Relaxed surfaces of BaSr3Ge2 (P21/m)

Miller indices refer to the conventional cell with roughly a = 8.4 Å, b = 5.2 Å, c = 9.6 Å, beta = 90.5°. A slab's termination, or an adsorbate's site, needn't be the most stable one. Unless it was free, the lattice is the bulk crystal's, which may come from another functional.

A (001) slab (4 Ba, 8 Ge and 12 Sr atoms), relaxed in r2SCAN with the first 12 atoms held:
24
Lattice="5.2136 0 0 0 8.3878 0 0 0 33.6069" pbc="T T F"
Ba 3.91 4.036 12.632
Ge 1.303 6.422 13.353
Sr 1.303 1.226 13.587
Sr 3.91 7.21 15.123
Ge 3.91 2.014 15.358
Ba 1.303 4.4 16.079
Sr 1.303 0.217 17.528
Ge 3.91 6.29 18.218
Sr 3.91 2.966 18.412
Sr 1.303 5.519 19.926
Ge 1.303 2.195 20.12
Sr 3.91 8.268 20.81
Sr 1.303 8.012 8.043
Sr 3.91 3.108 8.615
Ge 3.91 6.294 8.801
Ge 1.303 2.068 10.348
Sr 1.303 5.342 10.347
Sr 3.91 8.287 11.177
Ba 3.91 4.16 22.264
Ge 1.303 6.381 23.12
Sr 1.303 1.21 23.154
Ge 3.91 2.138 24.785
Sr 3.91 7.382 24.836
Ba 1.303 3.835 25.809

A (100) slab (4 Ba, 8 Ge and 12 Sr atoms), relaxed in r2SCAN:
24
Lattice="5.2136 0 0 0 9.628 0 0 0 32.2289" pbc="T T F"
Ba 1.303 2.993 8.199
Sr 1.303 8.637 8.847
Ge 3.91 1.098 9.595
Ge 1.303 5.824 10.096
Sr 3.91 4.256 10.735
Sr 3.91 8.057 11.667
Sr 1.303 1.733 12.108
Sr 1.303 5.638 13.226
Ge 3.91 3.798 13.955
Ge 1.303 8.749 14.026
Sr 3.91 0.743 14.856
Ba 3.91 6.533 15.97
Ba 1.303 3.052 16.259
Sr 1.303 8.843 17.372
Ge 3.91 0.837 18.203
Ge 1.303 5.788 18.274
Sr 3.91 3.948 19.003
Sr 3.91 7.853 20.121
Sr 1.303 1.529 20.562
Sr 1.303 5.329 21.494
Ge 3.91 3.762 22.133
Ge 1.303 8.487 22.634
Sr 3.91 0.949 23.382
Ba 3.91 6.593 24.03

A (10-1) slab (4 Ba, 8 Ge and 12 Sr atoms), relaxed in r2SCAN:
24
Lattice="5.2136 0 0 0 12.8012 0 0 0 26.4421" pbc="T T F"
Ba 3.91 8.419 7.547
Sr 3.91 4.317 8.342
Ge 1.303 10.583 8.405
Sr 1.303 0.875 8.468
Ge 1.303 5.896 8.978
Sr 3.91 11.386 9.874
Ge 3.91 1.726 10.549
Sr 1.303 8.532 10.674
Sr 1.303 3.545 11.125
Sr 3.91 6.189 11.918
Ba 1.303 12.126 12.498
Ge 3.91 9.42 12.554
Ba 3.91 2.421 13.944
Ge 1.303 5.127 13.888
Sr 1.303 8.357 14.524
Sr 3.91 11.002 15.317
Sr 3.91 6.015 15.768
Ge 1.303 0.019 15.893
Sr 1.303 3.161 16.568
Ge 3.91 8.651 17.464
Sr 3.91 0.87 17.974
Ge 3.91 3.964 18.037
Sr 1.303 10.229 18.1
Ba 1.303 6.128 18.895

A (10-2) slab (6 Ba, 12 Ge and 18 Sr atoms), relaxed in r2SCAN:
36
Lattice="5.2136 0 0 0 19.3844 0 0 0 28.3438" pbc="T T F"
Sr 1.303 6.717 8.053
Sr 3.91 3.716 8.771
Sr 3.91 14.881 8.769
Ba 3.91 18.858 9.176
Ge 3.91 6.801 9.737
Ge 1.303 16.678 9.83
Ge 1.303 2.425 10.173
Ba 1.303 10.119 10.277
Ge 3.91 12.272 10.446
Sr 1.303 13.835 11.359
Sr 1.303 5.435 11.654
Sr 1.303 19.016 12
Sr 3.91 2.547 12.172
Sr 3.91 16.178 12.677
Sr 3.91 7.989 12.827
Ba 3.91 11.853 13.555
Ge 3.91 19.187 13.853
Ge 1.303 9.445 14.099
Ge 3.91 5.027 14.245
Ge 1.303 14.67 14.49
Ba 1.303 2.619 14.788
Sr 1.303 6.484 15.517
Sr 1.303 17.679 15.666
Sr 1.303 11.926 16.171
Sr 3.91 14.841 16.343
Sr 3.91 9.037 16.69
Sr 3.91 0.638 16.985
Ge 1.303 2.201 17.898
Ba 3.91 4.353 18.067
Ge 3.91 12.048 18.171
Ge 3.91 17.179 18.513
Ge 1.303 7.671 18.607
Ba 1.303 15 19.168
Sr 1.303 10.757 19.573
Sr 1.303 18.976 19.575
Sr 3.91 7.756 20.29
